Relaxed structures: F-43m ZnS(110) on C2/c LuNbO4(010)

4 cells of ZnS(110) on 3 of LuNbO4(010), with [1-10] along [102]; the film is strained by −1.1% and −3.9% in the plane and +2.2% along its normal. The learned potential PET-MAD placed the film on the substrate, for up to three pairs of terminations. DFT then relaxed up to 6 Å on each side of the interface, with the rest of the substrate held and the rest of the film rigid, and the same atoms of each slab alone.

The interface (24 Lu, 24 Nb, 96 O, 40 S and 40 Zn atoms), relaxed in r2SCAN+rVV10:
224
Lattice="5.365 5.1506 0 -9.6918 5.1506 0 0 0 53.76" pbc="T T F"
O -4.888 4.057 6.804
O 0.131 4.057 6.804
O -6.963 6.26 6.8
O -1.944 6.26 6.8
O 3.075 6.26 6.8
O -4.542 9.208 6.804
Lu -3.595 2.579 7.8
Lu 1.424 2.579 7.8
Nb -5.93 5.156 7.832
Nb -0.911 5.156 7.832
Nb 4.108 5.156 7.832
Lu -3.249 7.729 7.8
O -0.031 1.246 8.676
O -7.148 3.906 8.67
O -2.129 3.906 8.67
O 2.89 3.906 8.67
O -4.704 6.397 8.676
O 0.315 6.397 8.676
O -4.585 3.845 9.476
O 0.434 3.845 9.476
O -7.267 6.457 9.472
O -2.248 6.457 9.472
O 2.771 6.456 9.472
O -4.239 8.996 9.476
Nb -8.436 5.152 10.252
Nb -3.418 5.152 10.252
Nb 1.601 5.152 10.252
Lu -1.081 2.576 10.487
Lu -5.754 7.727 10.487
Lu -0.735 7.727 10.487
O 0.046 0.864 11.366
O -7.228 4.286 11.364
O -2.209 4.286 11.364
O 2.81 4.286 11.364
O -4.626 6.015 11.366
O 0.392 6.015 11.366
O -2.38 1.707 12.208
O -4.802 3.443 12.208
O 0.216 3.443 12.208
O -7.053 6.858 12.208
O -2.034 6.858 12.208
O -4.456 8.594 12.208
Lu -5.928 5.151 13.118
Lu -0.909 5.151 13.118
Lu 4.11 5.151 13.118
Nb -3.591 2.575 13.316
Nb 1.428 2.575 13.316
Nb -3.245 7.726 13.316
O 0.281 1.284 14.152
O -2.444 3.866 14.152
O 2.575 3.866 14.152
O -4.392 6.435 14.152
O 0.627 6.435 14.152
O -2.098 9.017 14.152
O -2.229 1.284 14.834
O -4.954 3.867 14.834
O 0.065 3.866 14.834
O -6.901 6.435 14.834
O -1.883 6.435 14.834
O -4.608 9.017 14.834
Nb -1.082 2.575 15.67
Nb -5.755 7.726 15.67
Nb -0.736 7.726 15.67
Lu -8.437 5.151 15.867
Lu -3.418 5.151 15.867
Lu 1.601 5.151 15.867
O 0.13 1.707 16.778
O -2.293 3.443 16.778
O 2.726 3.443 16.778
O -4.543 6.858 16.778
O 0.476 6.858 16.778
O -1.947 8.594 16.778
O -4.716 4.283 17.563
O 0.303 4.283 17.563
O -7.139 6.019 17.563
O -2.12 6.019 17.563
O 2.899 6.018 17.563
O -4.37 9.433 17.563
Lu -3.591 2.575 18.474
Lu 1.428 2.575 18.474
Lu -3.245 7.726 18.474
Nb -5.928 5.151 18.671
Nb -0.909 5.151 18.671
Nb 4.11 5.151 18.671
O -0.108 1.291 19.507
O -7.074 3.86 19.507
O -2.056 3.86 19.507
O 2.963 3.859 19.507
O -4.781 6.442 19.507
O 0.238 6.442 19.507
O -4.565 3.86 20.189
O 0.454 3.859 20.189
O -7.29 6.442 20.189
O -2.271 6.442 20.189
O 2.748 6.442 20.189
O -4.219 9.01 20.189
Nb -8.437 5.151 21.025
Nb -3.418 5.151 21.025
Nb 1.601 5.151 21.025
Lu -1.082 2.575 21.223
Lu -5.755 7.726 21.223
Lu -0.736 7.726 21.223
O 0.043 0.868 22.133
O -7.226 4.283 22.133
O -2.207 4.283 22.133
O 2.812 4.283 22.133
O -4.629 6.019 22.133
O 0.389 6.019 22.133
O -2.378 1.705 22.892
O 0.216 3.439 22.898
O -4.818 3.476 22.919
O -7.03 6.83 22.947
O -2.044 6.872 22.969
O -4.458 8.58 22.988
Lu 4.126 5.149 23.815
Lu -0.925 5.158 23.802
Lu -5.923 5.15 23.88
Nb -3.589 2.594 23.986
Nb 1.426 2.566 24.005
Nb -3.244 7.724 24.111
O 0.298 1.252 24.838
O 2.619 3.848 24.775
O -2.436 3.885 24.816
O 0.572 6.468 24.76
O -4.423 6.434 24.929
O -2.098 9.05 24.89
O -2.293 1.3 25.481
O 0.128 3.865 25.484
O -4.883 3.838 25.625
O -1.937 6.455 25.643
O -6.95 6.465 25.698
O -4.554 8.976 25.708
Nb -1.097 2.598 26.291
Lu 1.598 5.163 26.309
Nb -5.758 7.716 26.536
Nb -0.679 7.683 26.466
Lu -8.438 5.146 26.626
Lu -3.389 5.119 26.618
O -0.107 1.562 27.443
O -2.056 3.599 27.406
O 2.767 3.761 27.398
O 0.436 6.576 27.361
O -1.766 8.799 27.532
O -4.712 6.634 27.606
S -4.464 3.689 29.214
S -1.862 6.102 29.185
S -4.735 9.516 29.323
S -7.494 6.804 29.362
Zn -0.059 1.456 29.522
Zn 2.742 3.86 29.521
Zn -1.299 8.299 29.509
Zn -4.074 5.879 29.625
Zn -3.484 2.474 30.93
Zn -0.807 5.018 30.941
S 1.526 5.272 30.949
S -1.18 2.717 31.049
S -7.344 3.976 31.501
Zn -6.964 6.207 31.487
Zn -4.223 8.892 31.456
S -4.743 6.677 31.584
Zn -0.445 1.863 33.115
S -4.177 3.261 33.095
Zn 2.232 4.446 33.077
S -1.492 5.828 33.094
S 1.82 2.173 33.249
S 4.505 4.756 33.246
Zn -3.756 5.516 33.282
Zn -1.069 8.076 33.3
Zn -3.453 2.411 35.124
S -1.184 2.722 35.123
S -7.371 4.01 35.123
Zn -0.771 4.987 35.124
S 1.498 5.297 35.123
Zn -6.958 6.274 35.124
S -4.689 6.585 35.123
Zn -4.275 8.849 35.124
Zn -0.36 1.767 37.064
S 1.909 2.078 37.063
S -4.278 3.366 37.063
Zn 2.323 4.343 37.064
S 4.592 4.654 37.063
Zn -3.864 5.63 37.064
S -1.595 5.941 37.063
Zn -1.182 8.206 37.064
Zn -3.453 2.411 39.005
S -1.184 2.722 39.004
S -7.371 4.01 39.004
Zn -0.771 4.987 39.005
S 1.498 5.297 39.004
Zn -6.958 6.274 39.005
S -4.689 6.585 39.004
Zn -4.275 8.849 39.005
Zn -0.36 1.767 40.945
S 1.909 2.078 40.944
S -4.278 3.366 40.944
Zn 2.323 4.343 40.945
S 4.592 4.654 40.944
Zn -3.864 5.63 40.945
S -1.595 5.941 40.944
Zn -1.182 8.206 40.945
Zn -3.445 2.399 42.852
S -1.171 2.705 42.906
S -7.358 3.993 42.906
Zn -0.763 4.975 42.852
S 1.511 5.281 42.906
Zn -6.95 6.262 42.852
S -4.676 6.569 42.906
Zn -4.267 8.838 42.852
S 1.908 2.083 44.785
S -4.279 3.371 44.785
S 4.591 4.658 44.785
S -1.596 5.946 44.785
Zn -0.365 1.782 44.911
Zn 2.318 4.358 44.911
Zn -3.869 5.646 44.911
Zn -1.187 8.221 44.911
Zn -3.205 2.122 46.326
Zn -0.523 4.697 46.326
Zn -6.71 5.985 46.326
Zn -4.027 8.56 46.326
S -1.118 2.633 46.913
S -7.305 3.921 46.913
S 1.564 5.208 46.913
S -4.623 6.496 46.913

The strained slab of F-43m ZnS(110) alone (40 S and 40 Zn atoms), relaxed in r2SCAN+rVV10:
80
Lattice="5.365 5.1506 0 -9.6918 5.1506 0 0 0 32" pbc="T T F"
S 1.978 1.997 7.12
S -4.209 3.287 7.12
S 4.66 4.573 7.12
S -1.527 5.861 7.119
Zn -0.109 1.486 7.706
Zn 2.573 4.062 7.706
Zn -3.614 5.35 7.706
Zn -0.931 7.925 7.706
Zn -3.457 2.435 9.123
Zn -0.773 5.01 9.123
Zn -6.962 6.298 9.123
Zn -4.278 8.874 9.124
S -7.369 4.023 9.25
S 1.5 5.31 9.249
S -1.183 2.735 9.251
S -4.688 6.598 9.251
S 1.924 2.07 11.132
S -4.263 3.358 11.131
S 4.605 4.645 11.132
S -1.582 5.933 11.131
Zn -0.349 1.763 11.182
Zn 2.332 4.339 11.181
Zn -3.854 5.627 11.182
Zn -1.171 8.202 11.181
Zn -3.452 2.421 13.092
S -1.183 2.732 13.091
S -7.37 4.02 13.091
Zn -0.77 4.997 13.092
S 1.499 5.308 13.091
Zn -6.957 6.284 13.092
S -4.688 6.595 13.091
Zn -4.274 8.86 13.092
Zn -0.359 1.778 15.032
S 1.91 2.088 15.031
S -4.277 3.376 15.031
Zn 2.324 4.353 15.032
S 4.593 4.664 15.031
Zn -3.863 5.641 15.032
S -1.594 5.951 15.031
Zn -1.181 8.216 15.032
Zn -3.452 2.421 16.972
S -1.183 2.732 16.971
S -7.37 4.02 16.971
Zn -0.77 4.997 16.972
S 1.499 5.308 16.971
Zn -6.957 6.284 16.972
S -4.688 6.595 16.971
Zn -4.274 8.86 16.972
Zn -0.359 1.778 18.912
S 1.91 2.088 18.912
S -4.277 3.376 18.912
Zn 2.324 4.353 18.912
S 4.593 4.664 18.912
Zn -3.863 5.641 18.912
S -1.594 5.951 18.912
Zn -1.181 8.216 18.912
Zn -3.444 2.41 20.819
Zn -0.762 4.985 20.819
Zn -6.949 6.273 20.819
Zn -4.266 8.848 20.819
S -1.17 2.716 20.874
S -7.357 4.003 20.874
S 1.512 5.291 20.874
S -4.675 6.579 20.874
S 1.909 2.093 22.753
S -4.278 3.381 22.753
S 4.592 4.668 22.753
S -1.595 5.956 22.753
Zn -0.364 1.793 22.879
Zn 2.319 4.368 22.879
Zn -3.868 5.656 22.879
Zn -1.186 8.231 22.879
Zn -3.204 2.132 24.294
Zn -0.522 4.707 24.294
Zn -6.709 5.995 24.294
Zn -4.026 8.57 24.294
S -1.117 2.643 24.881
S -7.304 3.931 24.881
S 1.566 5.218 24.881
S -4.622 6.506 24.881
